Relaxed structures from a DFT study of SiMe3(OMe) adsorbed on bare C54-TiSi2(001)

They can include metastable forms and reference structures, such as a clean host or a free molecule. Learned potentials proposed many of the starting structures, and made any amorphous part.

A slab (4 C, 12 H, 1 O, 65 Si and 32 Ti atoms), relaxed in r2SCAN+rVV10 with the first 48 atoms held:
114
Lattice="12.5473 0 0 -1.763 12.492 0 0 0 27" pbc="T T F"
Si 4.962 0.254 5
Ti 2.242 0.781 5
Si 12.07 1.307 5
Si 9.447 1.816 5
Ti 6.727 2.342 5
Si 4.008 2.869 5
Si 1.384 3.377 5
Ti 11.212 3.904 5
Si 8.493 4.43 5
Si 5.869 4.939 5
Ti 3.15 5.465 5
Si 0.43 5.992 5
Si 10.354 6.5 5
Ti 7.635 7.027 5
Si 4.915 7.553 5
Si 2.292 8.062 5
Ti -0.428 8.588 5
Si 9.4 9.115 5
Si 6.776 9.623 5
Ti 4.057 10.15 5
Si 1.337 10.676 5
Si -1.286 11.184 5
Ti 8.542 11.711 5
Si 5.822 12.238 5
Ti 0 0 7.127
Si 9.828 0.527 7.127
Si 7.204 1.035 7.127
Ti 4.485 1.562 7.127
Si 1.765 2.088 7.127
Si 11.689 2.596 7.127
Ti 8.97 3.123 7.127
Si 6.25 3.65 7.127
Si 3.627 4.158 7.127
Ti 0.907 4.684 7.127
Si 10.735 5.211 7.127
Si 8.112 5.719 7.127
Ti 5.392 6.246 7.127
Si 2.673 6.773 7.127
Si 0.049 7.281 7.127
Ti 9.877 7.808 7.127
Si 7.157 8.334 7.127
Si 4.534 8.842 7.127
Ti 1.815 9.369 7.127
Si -0.905 9.896 7.127
Si 9.019 10.404 7.127
Ti 6.299 10.931 7.127
Si 3.58 11.457 7.127
Si 0.956 11.965 7.127
Ti 6.286 0.003 9.247
Ti 2.731 3.114 9.233
Si 0.144 3.557 9.234
Si 9.748 4.241 9.227
Si 4.479 5.191 9.247
Si 10.802 8.831 9.246
Ti 8.059 9.386 9.231
Si 9.844 11.48 9.248
Si 3.543 0.573 9.27
Si 0.925 1.046 9.289
Ti 10.743 1.589 9.337
Si 8.057 2.061 9.297
Si 5.446 2.535 9.271
Si 1.841 5.66 9.338
Si 8.924 6.855 9.296
Si 6.288 7.319 9.264
Ti 3.584 7.818 9.345
Si 0.882 8.325 9.286
Si 5.332 9.947 9.291
Si 2.713 10.455 9.255
Ti 0.016 10.931 9.292
Si 7.225 11.945 9.292
Ti 7.17 4.691 9.362
Ti -0.877 6.213 9.383
Si 11.192 3.804 11.011
Si 11.174 0.104 11.346
Ti 5.095 3.882 11.336
Ti 8.426 0.661 11.43
Si 5.782 1.247 11.426
Si 3.291 1.939 11.394
Si 8.024 3.23 11.401
Ti 9.339 5.575 11.43
Si 6.615 6.209 11.394
Si 4.111 6.262 11.387
Ti 1.473 7.039 11.405
Si 11.019 7.741 11.409
Ti 5.742 8.636 11.389
Si 3.06 9.37 11.39
Si 0.507 9.519 11.411
Ti 10.323 10.176 11.351
Si 7.626 10.576 11.427
Ti 2.145 11.78 11.388
Si -0.551 12.286 11.361
Si 2.32 4.329 11.459
Si 8.451 8.198 11.459
Si 4.832 11.286 11.473
Ti 0.612 2.274 11.604
Si -0.622 5.742 12.171
H 10.824 2.37 13.24
O 0.281 2.261 13.757
C 11.432 2.385 14.143
H 3.567 1.563 14.156
H 2.563 4.456 14.424
H 2.445 0.231 14.467
H 11.271 3.335 14.657
C 2.8 1.196 14.838
H 11.154 1.548 14.782
Si 1.387 2.377 15.074
C 1.918 4.146 15.248
H 1.057 4.82 15.263
H 3.266 1.03 15.815
H 2.466 4.277 16.185
H 0.101 0.815 16.533
C 0.475 1.838 16.612
H 12.191 2.488 16.886
H 1.19 1.857 17.439

A slab (4 C, 12 H, 1 O, 65 Si and 32 Ti atoms), relaxed in r2SCAN+rVV10 with the first 48 atoms held:
114
Lattice="12.5473 0 0 -1.763 12.492 0 0 0 27" pbc="T T F"
Si 4.962 0.254 5
Ti 2.242 0.781 5
Si 12.07 1.307 5
Si 9.447 1.816 5
Ti 6.727 2.342 5
Si 4.008 2.869 5
Si 1.384 3.377 5
Ti 11.212 3.904 5
Si 8.493 4.43 5
Si 5.869 4.939 5
Ti 3.15 5.465 5
Si 0.43 5.992 5
Si 10.354 6.5 5
Ti 7.635 7.027 5
Si 4.915 7.553 5
Si 2.292 8.062 5
Ti -0.428 8.588 5
Si 9.4 9.115 5
Si 6.776 9.623 5
Ti 4.057 10.15 5
Si 1.337 10.676 5
Si -1.286 11.184 5
Ti 8.542 11.711 5
Si 5.822 12.238 5
Ti 0 0 7.127
Si 9.828 0.527 7.127
Si 7.204 1.035 7.127
Ti 4.485 1.562 7.127
Si 1.765 2.088 7.127
Si 11.689 2.596 7.127
Ti 8.97 3.123 7.127
Si 6.25 3.65 7.127
Si 3.627 4.158 7.127
Ti 0.907 4.684 7.127
Si 10.735 5.211 7.127
Si 8.112 5.719 7.127
Ti 5.392 6.246 7.127
Si 2.673 6.773 7.127
Si 0.049 7.281 7.127
Ti 9.877 7.808 7.127
Si 7.157 8.334 7.127
Si 4.534 8.842 7.127
Ti 1.815 9.369 7.127
Si -0.905 9.896 7.127
Si 9.019 10.404 7.127
Ti 6.299 10.931 7.127
Si 3.58 11.457 7.127
Si 0.956 11.965 7.127
Si 3.557 0.53 9.249
Si 0.144 3.574 9.233
Si 9.742 4.244 9.23
Si 10.799 8.837 9.246
Ti 8.06 9.387 9.233
Si 9.845 11.478 9.248
Si 0.926 1.034 9.289
Ti 10.752 1.594 9.339
Si 8.064 2.063 9.301
Si 5.449 2.527 9.267
Ti 2.736 3.119 9.286
Si 4.474 5.206 9.252
Si 1.827 5.71 9.291
Si 8.923 6.856 9.298
Si 6.293 7.317 9.265
Ti 3.589 7.815 9.331
Si 0.871 8.337 9.283
Si 5.337 9.938 9.295
Si 2.729 10.438 9.252
Ti 0.014 10.932 9.286
Si 7.23 11.942 9.292
Ti 4.532 12.487 9.252
Ti 7.162 4.689 9.365
Ti 11.657 6.221 9.38
Si 11.178 3.789 11.015
Si 11.177 0.11 11.344
Si 3.316 1.755 11.328
Ti 5.037 3.865 11.318
Ti 8.443 0.667 11.429
Si 5.813 1.258 11.432
Si 7.97 3.232 11.411
Si 2.141 4.513 11.368
Ti 9.344 5.578 11.432
Si 6.607 6.193 11.395
Si 4.098 6.28 11.395
Ti 1.44 7.063 11.413
Si 11.035 7.748 11.404
Ti 5.76 8.627 11.399
Si 3.084 9.322 11.37
Si 0.499 9.557 11.404
Ti 10.326 10.184 11.358
Si 7.625 10.58 11.426
Ti 2.187 11.732 11.396
Si -0.526 12.287 11.37
Si 8.462 8.202 11.462
Si 4.861 11.278 11.471
Ti 0.622 2.298 11.58
Si -0.632 5.743 12.175
H 10.958 2.155 13.298
O 0.422 2.414 13.728
H 3.743 2.773 13.895
C 11.589 2.29 14.175
H 2.893 4.293 14.251
H 2.363 0.084 14.44
C 3.11 3.288 14.622
H 11.293 3.201 14.693
H 11.487 1.42 14.828
Si 1.563 2.342 15.015
C 1.909 0.544 15.322
H 3.678 3.384 15.553
H -0.761 12.474 15.554
H 2.6 0.424 16.16
H 0.458 4.174 16.269
C 0.768 3.15 16.495
H -0.096 2.61 16.885
H 1.51 3.204 17.296

A slab (4 C, 12 H, 1 O, 65 Si and 32 Ti atoms), relaxed in r2SCAN+rVV10 with the first 48 atoms held:
114
Lattice="12.5473 0 0 -1.763 12.492 0 0 0 27" pbc="T T F"
Si 4.962 0.254 5
Ti 2.242 0.781 5
Si 12.07 1.307 5
Si 9.447 1.816 5
Ti 6.727 2.342 5
Si 4.008 2.869 5
Si 1.384 3.377 5
Ti 11.212 3.904 5
Si 8.493 4.43 5
Si 5.869 4.939 5
Ti 3.15 5.465 5
Si 0.43 5.992 5
Si 10.354 6.5 5
Ti 7.635 7.027 5
Si 4.915 7.553 5
Si 2.292 8.062 5
Ti -0.428 8.588 5
Si 9.4 9.115 5
Si 6.776 9.623 5
Ti 4.057 10.15 5
Si 1.337 10.676 5
Si -1.286 11.184 5
Ti 8.542 11.711 5
Si 5.822 12.238 5
Ti 0 0 7.127
Si 9.828 0.527 7.127
Si 7.204 1.035 7.127
Ti 4.485 1.562 7.127
Si 1.765 2.088 7.127
Si 11.689 2.596 7.127
Ti 8.97 3.123 7.127
Si 6.25 3.65 7.127
Si 3.627 4.158 7.127
Ti 0.907 4.684 7.127
Si 10.735 5.211 7.127
Si 8.112 5.719 7.127
Ti 5.392 6.246 7.127
Si 2.673 6.773 7.127
Si 0.049 7.281 7.127
Ti 9.877 7.808 7.127
Si 7.157 8.334 7.127
Si 4.534 8.842 7.127
Ti 1.815 9.369 7.127
Si -0.905 9.896 7.127
Si 9.019 10.404 7.127
Ti 6.299 10.931 7.127
Si 3.58 11.457 7.127
Si 0.956 11.965 7.127
Si 3.544 0.531 9.24
Si 9.915 4.16 9.237
Ti 7.175 4.687 9.25
Ti -0.856 6.241 9.232
Si 8.941 6.782 9.248
Si 2.752 10.4 9.239
Si 9.986 11.394 9.239
Si 7.087 12.051 9.217
Si 0.888 1.08 9.335
Ti 10.754 1.556 9.33
Si 8.019 2.147 9.266
Si 5.419 2.542 9.268
Ti 2.696 3.116 9.285
Si -0.014 3.667 9.325
Si 4.488 5.155 9.271
Si 1.869 5.7 9.259
Si 6.352 7.256 9.314
Ti 3.647 7.778 9.345
Si 0.915 8.309 9.256
Si 10.825 8.773 9.297
Ti 0.027 10.922 9.335
Ti 4.501 12.487 9.253
Ti 8.08 9.398 9.388
Si 5.369 9.945 9.359
Si 8.537 11.816 11.046
Si 3.164 1.659 11.331
Si 10.275 3.014 11.308
Ti 2.125 11.669 11.349
Ti 8.346 0.911 11.4
Si 7.742 3.52 11.44
Ti 5.011 3.772 11.374
Si 2.215 4.52 11.367
Si -0.393 5.069 11.429
Ti 9.505 5.474 11.378
Si 4.21 6.237 11.427
Ti 1.471 7.025 11.382
Si 8.807 7.893 11.409
Ti 5.756 8.539 11.418
Si 3.114 9.31 11.357
Si 0.569 9.437 11.375
Ti 10.433 10.083 11.429
Si -0.698 12.378 11.412
Si 5.663 1.087 11.475
Si 6.792 5.94 11.467
Si 11.342 7.463 11.451
Si 4.877 11.275 11.534
Ti 0.497 2.464 11.577
Si 7.854 9.844 12.189
H 10.302 0.619 13.313
O 0.362 2.45 13.767
H 2.417 2.722 13.897
H 9.598 2.141 13.957
C 10.203 1.263 14.196
C 1.519 3.04 14.424
H 1.429 4.126 14.388
H -1.434 12.006 14.729
Si 11.848 1.73 14.915
H 9.679 0.686 14.965
H 1.58 2.706 15.461
C 0.163 0.214 15.553
H 11.232 3.959 15.77
H 1.129 0.426 16.014
C 11.537 3.015 16.23
H 10.325 12.204 16.299
H 10.712 2.682 16.864
H -0.158 3.215 16.88

A slab (4 C, 12 H, 1 O, 65 Si and 32 Ti atoms), relaxed in r2SCAN+rVV10 with the first 48 atoms held:
114
Lattice="12.5473 0 0 -1.763 12.492 0 0 0 27" pbc="T T F"
Si 4.962 0.254 5
Ti 2.242 0.781 5
Si 12.07 1.307 5
Si 9.447 1.816 5
Ti 6.727 2.342 5
Si 4.008 2.869 5
Si 1.384 3.377 5
Ti 11.212 3.904 5
Si 8.493 4.43 5
Si 5.869 4.939 5
Ti 3.15 5.465 5
Si 0.43 5.992 5
Si 10.354 6.5 5
Ti 7.635 7.027 5
Si 4.915 7.553 5
Si 2.292 8.062 5
Ti -0.428 8.588 5
Si 9.4 9.115 5
Si 6.776 9.623 5
Ti 4.057 10.15 5
Si 1.337 10.676 5
Si -1.286 11.184 5
Ti 8.542 11.711 5
Si 5.822 12.238 5
Ti 0 0 7.127
Si 9.828 0.527 7.127
Si 7.204 1.035 7.127
Ti 4.485 1.562 7.127
Si 1.765 2.088 7.127
Si 11.689 2.596 7.127
Ti 8.97 3.123 7.127
Si 6.25 3.65 7.127
Si 3.627 4.158 7.127
Ti 0.907 4.684 7.127
Si 10.735 5.211 7.127
Si 8.112 5.719 7.127
Ti 5.392 6.246 7.127
Si 2.673 6.773 7.127
Si 0.049 7.281 7.127
Ti 9.877 7.808 7.127
Si 7.157 8.334 7.127
Si 4.534 8.842 7.127
Ti 1.815 9.369 7.127
Si -0.905 9.896 7.127
Si 9.019 10.404 7.127
Ti 6.299 10.931 7.127
Si 3.58 11.457 7.127
Si 0.956 11.965 7.127
Ti 6.269 0 9.247
Si 8.067 2.048 9.249
Ti 2.697 3.125 9.246
Ti 11.662 6.246 9.248
Ti 8.091 9.371 9.245
Si 3.537 0.58 9.292
Si 0.91 1.068 9.26
Ti 10.76 1.56 9.339
Si 5.422 2.554 9.315
Si -0.041 3.704 9.287
Si 9.876 4.198 9.272
Si 4.488 5.167 9.275
Si 1.855 5.667 9.288
Si 8.938 6.818 9.311
Si 6.294 7.32 9.251
Ti 3.601 7.81 9.338
Si 0.904 8.302 9.261
Si 10.824 8.79 9.292
Si 5.354 9.949 9.285
Si 2.722 10.441 9.263
Ti 0.025 10.931 9.35
Si 9.876 11.422 9.262
Si 7.243 11.914 9.286
Ti 7.183 4.683 9.352
Si 11.284 0.045 11.394
Ti 8.599 0.728 11.389
Ti 0.345 2.382 11.387
Si 10.203 3.042 11.381
Si 7.686 3.131 11.361
Ti 9.364 5.508 11.441
Si 6.677 6.233 11.36
Si 4.149 6.324 11.381
Ti 1.467 6.99 11.389
Ti 5.761 8.641 11.386
Si 3.08 9.324 11.395
Si 0.566 9.411 11.397
Ti 10.417 10.104 11.39
Ti 2.184 11.761 11.391
Si -0.512 12.454 11.396
Si 5.871 1.154 11.48
Si 3.088 1.931 11.46
Ti 4.996 3.859 11.454
Si 2.225 4.308 11.453
Si -0.417 5.064 11.454
Si 11.27 7.435 11.468
Si 8.494 8.219 11.478
Si 7.663 10.571 11.457
Si 4.934 11.292 11.458
H 4.892 4.764 13.512
H 9.856 4.771 13.621
H 8.76 6.229 13.637
H 5.608 3.087 13.725
C 5.233 3.991 14.227
C 9.073 5.314 14.178
O 7.999 4.438 14.391
H 6.376 7.078 14.447
H 4.354 3.701 14.804
H 9.549 5.654 15.104
Si 6.612 4.749 15.244
C 6.372 6.587 15.425
H 5.411 6.805 15.898
H 7.152 7.047 16.035
H 6.875 2.832 16.776
C 6.727 3.907 16.898
H 5.816 4.055 17.483
H 7.565 4.295 17.482

A slab (4 C, 12 H, 1 O, 65 Si and 32 Ti atoms), relaxed in r2SCAN+rVV10 with the first 48 atoms held:
114
Lattice="12.5473 0 0 -1.763 12.492 0 0 0 27" pbc="T T F"
Si 4.962 0.254 5
Ti 2.242 0.781 5
Si 12.07 1.307 5
Si 9.447 1.816 5
Ti 6.727 2.342 5
Si 4.008 2.869 5
Si 1.384 3.377 5
Ti 11.212 3.904 5
Si 8.493 4.43 5
Si 5.869 4.939 5
Ti 3.15 5.465 5
Si 0.43 5.992 5
Si 10.354 6.5 5
Ti 7.635 7.027 5
Si 4.915 7.553 5
Si 2.292 8.062 5
Ti -0.428 8.588 5
Si 9.4 9.115 5
Si 6.776 9.623 5
Ti 4.057 10.15 5
Si 1.337 10.676 5
Si -1.286 11.184 5
Ti 8.542 11.711 5
Si 5.822 12.238 5
Ti 0 0 7.127
Si 9.828 0.527 7.127
Si 7.204 1.035 7.127
Ti 4.485 1.562 7.127
Si 1.765 2.088 7.127
Si 11.689 2.596 7.127
Ti 8.97 3.123 7.127
Si 6.25 3.65 7.127
Si 3.627 4.158 7.127
Ti 0.907 4.684 7.127
Si 10.735 5.211 7.127
Si 8.112 5.719 7.127
Ti 5.392 6.246 7.127
Si 2.673 6.773 7.127
Si 0.049 7.281 7.127
Ti 9.877 7.808 7.127
Si 7.157 8.334 7.127
Si 4.534 8.842 7.127
Ti 1.815 9.369 7.127
Si -0.905 9.896 7.127
Si 9.019 10.404 7.127
Ti 6.299 10.931 7.127
Si 3.58 11.457 7.127
Si 0.956 11.965 7.127
Si 0.919 1.067 9.247
Ti 2.7 3.123 9.248
Ti 11.664 6.244 9.241
Si 0.92 8.288 9.249
Ti 8.108 9.358 9.241
Si 9.884 11.422 9.248
Ti 6.282 0.002 9.32
Si 3.548 0.556 9.34
Si 8.068 2.063 9.286
Si 5.423 2.563 9.286
Si -0.034 3.698 9.286
Si 9.872 4.2 9.257
Ti 7.181 4.686 9.306
Si 4.473 5.19 9.259
Si 1.852 5.672 9.286
Si 8.931 6.81 9.285
Si 6.32 7.298 9.259
Ti 3.602 7.798 9.316
Si 10.826 8.789 9.287
Si 5.368 9.903 9.255
Si 2.723 10.44 9.29
Si 7.225 11.908 9.319
Ti 10.76 1.565 9.35
Ti 0.019 10.928 9.352
Si 5.077 11.112 11.34
Si -0.528 12.453 11.348
Si 11.253 0.029 11.356
Ti 0.387 2.384 11.38
Si 10.224 3.108 11.373
Si 7.649 3.227 11.385
Ti 5.006 3.877 11.384
Si 2.248 4.352 11.425
Si -0.439 5.041 11.446
Ti 9.348 5.517 11.398
Si 6.66 6.136 11.376
Si 4.135 6.34 11.377
Ti 1.436 6.98 11.403
Si 8.494 8.153 11.449
Ti 5.779 8.59 11.394
Si 3.064 9.241 11.388
Si 0.497 9.368 11.357
Ti 10.386 10.097 11.376
Ti 8.578 0.726 11.466
Si 3.137 1.948 11.473
Si 11.237 7.421 11.463
Si 7.684 10.501 11.486
Si 5.897 1.248 11.566
Ti 2.19 11.728 11.591
H 9.505 0.598 13.382
O 1.833 11.789 13.364
Si 6.813 0.698 13.764
C 8.698 0.999 14.035
H 8.915 2.054 14.199
H 2.468 0.619 14.449
H 6.281 3.057 14.391
H 5.553 10.844 14.413
H 3.801 11.088 14.394
C 1.177 12.123 14.541
C 4.753 11.55 14.648
H 4.933 1.976 14.771
C 6.021 2.071 14.786
H 0.399 11.385 14.769
H 8.897 0.452 14.964
H 1.885 12.151 15.378
H 4.775 11.736 15.727
H 6.359 2.024 15.826

A slab (64 Si and 32 Ti atoms), relaxed in r2SCAN+rVV10 with the first 48 atoms held:
96
Lattice="12.5473 0 0 -1.763 12.492 0 0 0 23" pbc="T T F"
Si 4.962 0.254 5
Ti 2.242 0.781 5
Si 12.07 1.307 5
Si 9.447 1.816 5
Ti 6.727 2.342 5
Si 4.008 2.869 5
Si 1.384 3.377 5
Ti 11.212 3.904 5
Si 8.493 4.43 5
Si 5.869 4.939 5
Ti 3.15 5.465 5
Si 0.43 5.992 5
Si 10.354 6.5 5
Ti 7.635 7.027 5
Si 4.915 7.553 5
Si 2.292 8.062 5
Ti -0.428 8.588 5
Si 9.4 9.115 5
Si 6.776 9.623 5
Ti 4.057 10.15 5
Si 1.337 10.676 5
Si -1.286 11.184 5
Ti 8.542 11.711 5
Si 5.822 12.238 5
Ti 0 0 7.127
Si 9.828 0.527 7.127
Si 7.204 1.035 7.127
Ti 4.485 1.562 7.127
Si 1.765 2.088 7.127
Si 11.689 2.596 7.127
Ti 8.97 3.123 7.127
Si 6.25 3.65 7.127
Si 3.627 4.158 7.127
Ti 0.907 4.684 7.127
Si 10.735 5.211 7.127
Si 8.112 5.719 7.127
Ti 5.392 6.246 7.127
Si 2.673 6.773 7.127
Si 0.049 7.281 7.127
Ti 9.877 7.808 7.127
Si 7.157 8.334 7.127
Si 4.534 8.842 7.127
Ti 1.815 9.369 7.127
Si -0.905 9.896 7.127
Si 9.019 10.404 7.127
Ti 6.299 10.931 7.127
Si 3.58 11.457 7.127
Si 0.956 11.965 7.127
Ti 6.285 0.002 9.244
Si 0.92 1.035 9.246
Ti 2.713 3.113 9.249
Si 0.091 3.599 9.233
Si 9.766 4.249 9.222
Si 4.489 5.181 9.248
Si 10.803 8.826 9.248
Ti 8.062 9.388 9.232
Si 3.554 0.579 9.27
Ti 10.742 1.585 9.336
Si 8.053 2.059 9.292
Si 5.451 2.534 9.279
Si 1.848 5.653 9.34
Si 8.918 6.861 9.292
Si 6.29 7.319 9.262
Ti 3.591 7.816 9.344
Si 0.893 8.305 9.277
Si 5.334 9.947 9.293
Si 2.71 10.451 9.255
Ti 0.021 10.924 9.322
Si 9.838 11.481 9.255
Si 7.224 11.945 9.298
Ti 7.183 4.69 9.36
Ti 11.665 6.22 9.379
Si 11.079 3.707 11.106
Ti 5.139 3.884 11.348
Si 11.205 0.125 11.372
Ti 8.432 0.663 11.439
Si 5.791 1.22 11.443
Si 3.339 1.972 11.439
Ti 0.612 2.33 11.394
Si 8.149 3.242 11.384
Ti 9.353 5.596 11.427
Si 6.62 6.21 11.387
Si 4.116 6.253 11.38
Ti 1.48 7.012 11.404
Si 11.04 7.729 11.415
Ti 5.748 8.638 11.39
Si 3.078 9.38 11.395
Si 0.54 9.453 11.404
Ti 10.342 10.175 11.352
Si 7.642 10.57 11.439
Ti 2.126 11.78 11.368
Si -0.592 12.345 11.357
Si 2.428 4.294 11.537
Si 8.458 8.207 11.458
Si 4.834 11.288 11.473
Si -0.606 5.686 12.109

A slab (4 C, 12 H, 1 O, 65 Si and 32 Ti atoms), relaxed in rev-vdW-DF2 with the first 48 atoms held:
114
Lattice="12.6175 0 0 -1.7729 12.5619 0 0 0 27.1512" pbc="T T F"
Si 4.99 0.255 5.028
Ti 2.255 0.785 5.028
Si 12.138 1.314 5.028
Si 9.5 1.826 5.028
Ti 6.765 2.355 5.028
Si 4.03 2.885 5.028
Si 1.392 3.396 5.028
Ti 11.275 3.926 5.028
Si 8.541 4.455 5.028
Si 5.902 4.967 5.028
Ti 3.168 5.496 5.028
Si 0.432 6.026 5.028
Si 10.412 6.536 5.028
Ti 7.678 7.066 5.028
Si 4.942 7.595 5.028
Si 2.305 8.107 5.028
Ti -0.43 8.636 5.028
Si 9.453 9.166 5.028
Si 6.814 9.677 5.028
Ti 4.08 10.207 5.028
Si 1.344 10.736 5.028
Si -1.293 11.247 5.028
Ti 8.59 11.777 5.028
Si 5.855 12.306 5.028
Ti 0 0 7.167
Si 9.883 0.53 7.167
Si 7.244 1.041 7.167
Ti 4.51 1.571 7.167
Si 1.775 2.1 7.167
Si 11.755 2.611 7.167
Ti 9.02 3.141 7.167
Si 6.285 3.67 7.167
Si 3.647 4.181 7.167
Ti 0.912 4.71 7.167
Si 10.795 5.24 7.167
Si 8.157 5.751 7.167
Ti 5.422 6.281 7.167
Si 2.688 6.811 7.167
Si 0.049 7.322 7.167
Ti 9.932 7.852 7.167
Si 7.197 8.381 7.167
Si 4.559 8.892 7.167
Ti 1.825 9.421 7.167
Si -0.91 9.951 7.167
Si 9.069 10.462 7.167
Ti 6.334 10.992 7.167
Si 3.6 11.521 7.167
Si 0.961 12.032 7.167
Si 3.59 0.524 9.299
Si 5.457 2.583 9.297
Ti 2.739 3.142 9.348
Si 0.141 3.607 9.294
Si 9.807 4.261 9.281
Si 4.484 5.256 9.297
Si 1.815 5.764 9.343
Si 8.979 6.885 9.346
Si 6.334 7.334 9.315
Si 10.863 8.891 9.299
Ti 8.117 9.429 9.287
Si 5.388 9.956 9.321
Si 2.745 10.476 9.314
Ti 0.021 10.993 9.307
Si 9.912 11.544 9.303
Si 7.263 11.999 9.328
Ti 4.555 12.559 9.348
Si 0.932 1.012 9.355
Ti 10.811 1.597 9.385
Si 8.119 2.1 9.36
Ti 7.204 4.709 9.396
Ti 11.722 6.264 9.429
Ti 3.601 7.863 9.364
Si 0.867 8.406 9.35
Si 11.234 3.782 11.101
Si 11.259 0.145 11.409
Si 5.865 1.461 11.446
Si 3.316 1.738 11.387
Ti 4.989 3.923 11.372
Si 2.081 4.559 11.431
Si 6.635 6.15 11.448
Si 4.085 6.37 11.444
Ti 10.362 10.245 11.424
Ti 2.282 11.806 11.445
Ti 8.485 0.666 11.456
Si 7.959 3.258 11.504
Ti 9.396 5.588 11.477
Ti 1.427 7.129 11.476
Si 11.069 7.791 11.477
Si 8.511 8.214 11.522
Ti 5.822 8.63 11.452
Si 3.106 9.324 11.456
Si 0.474 9.727 11.505
Si 7.659 10.657 11.476
Si 5.009 11.165 11.468
Si -0.465 12.262 11.468
Ti 0.633 2.276 11.63
Si -0.636 5.786 12.237
H 11.039 2.093 13.377
O 0.44 2.401 13.79
H 3.787 2.739 13.918
C 11.674 2.293 14.249
H 2.951 4.292 14.239
H 2.325 0.061 14.565
C 3.162 3.289 14.64
H 11.365 3.24 14.711
H 11.577 1.458 14.961
Si 1.599 2.372 15.085
C 1.926 0.572 15.455
H 3.746 3.407 15.569
H 1.013 0.039 15.762
H 2.663 0.473 16.268
H 0.515 4.285 16.257
C 0.817 3.263 16.535
H -0.056 2.747 16.957
H 1.569 3.349 17.335

A slab (4 C, 12 H, 1 O, 65 Si and 32 Ti atoms), relaxed in vdW-DF2 with the first 48 atoms held:
114
Lattice="12.8861 0 0 -1.8106 12.8293 0 0 0 27.729" pbc="T T F"
Si 5.096 0.261 5.135
Ti 2.303 0.802 5.135
Si 12.396 1.342 5.135
Si 9.702 1.865 5.135
Ti 6.909 2.405 5.135
Si 4.116 2.946 5.135
Si 1.421 3.468 5.135
Ti 11.515 4.009 5.135
Si 8.722 4.55 5.135
Si 6.028 5.072 5.135
Ti 3.235 5.613 5.135
Si 0.442 6.154 5.135
Si 10.634 6.676 5.135
Ti 7.841 7.217 5.135
Si 5.048 7.757 5.135
Si 2.354 8.28 5.135
Ti -0.44 8.82 5.135
Si 9.654 9.361 5.135
Si 6.959 9.883 5.135
Ti 4.166 10.424 5.135
Si 1.373 10.964 5.135
Si -1.321 11.486 5.135
Ti 8.773 12.027 5.135
Si 5.979 12.568 5.135
Ti 0 0 7.319
Si 10.093 0.541 7.319
Si 7.399 1.063 7.319
Ti 4.606 1.604 7.319
Si 1.813 2.144 7.319
Si 12.005 2.666 7.319
Ti 9.212 3.207 7.319
Si 6.419 3.749 7.319
Si 3.725 4.27 7.319
Ti 0.931 4.811 7.319
Si 11.025 5.352 7.319
Si 8.331 5.873 7.319
Ti 5.538 6.415 7.319
Si 2.745 6.956 7.319
Si 0.05 7.478 7.319
Ti 10.144 8.019 7.319
Si 7.35 8.559 7.319
Si 4.656 9.081 7.319
Ti 1.864 9.622 7.319
Si -0.929 10.163 7.319
Si 9.262 10.685 7.319
Ti 6.469 11.226 7.319
Si 3.677 11.766 7.319
Si 0.982 12.288 7.319
Si 10.018 4.411 9.449
Si 9.177 7 9.41
Si 3.667 0.548 9.473
Si 0.9 1.079 9.519
Ti 2.784 3.211 9.52
Si 0.111 3.712 9.488
Si 4.59 5.407 9.474
Si 1.774 5.879 9.531
Si 6.513 7.377 9.508
Ti 3.686 8.03 9.508
Si 11.063 9.073 9.472
Ti 8.309 9.622 9.549
Si 5.644 10.103 9.477
Si 2.716 10.688 9.503
Si 10.098 11.855 9.477
Ti 10.986 1.672 9.576
Si 8.227 2.176 9.555
Si 5.647 2.594 9.555
Ti 7.377 4.753 9.562
Ti 11.951 6.407 9.601
Si 0.941 8.592 9.569
Ti 0.014 11.234 9.553
Si 7.393 12.216 9.552
Ti 4.643 12.789 9.632
Si 11.492 4.073 11.357
Si 4.195 10.263 11.389
Ti 4.85 3.997 11.528
Ti 10.71 10.543 11.541
Si 11.494 0.164 11.629
Si 3.243 1.687 11.589
Si 2.19 4.696 11.616
Ti 9.371 5.93 11.625
Si 4.079 6.564 11.624
Ti 6.253 8.683 11.604
Ti 2.259 12.051 11.638
Ti 8.697 0.728 11.651
Si 8.99 3.346 11.731
Si 6.558 6.027 11.743
Ti 1.274 7.157 11.696
Si 11.482 8.101 11.653
Si 0.689 9.732 11.746
Si -0.621 12.749 11.652
Ti 0.623 2.44 11.823
Si 5.709 1.585 11.886
Si 7.928 11.106 11.852
Si 8.785 8.963 12.236
Si 4.747 12.369 12.565
Si 11.917 6.056 12.696
H 11.296 2.216 13.665
O 0.438 2.543 14.083
H 3.776 2.99 14.22
C 11.914 2.393 14.539
H 2.906 4.485 14.629
H 2.496 0.226 14.822
H 11.598 3.313 15.03
C 3.147 3.475 14.969
H 11.832 1.54 15.215
Si 1.604 2.485 15.386
C 2.003 0.671 15.69
H 1.105 0.084 15.901
H 3.739 3.561 15.887
H 2.677 0.569 16.546
H 0.467 4.298 16.684
C 0.806 3.281 16.9
H -0.042 2.718 17.296
H 1.555 3.347 17.694
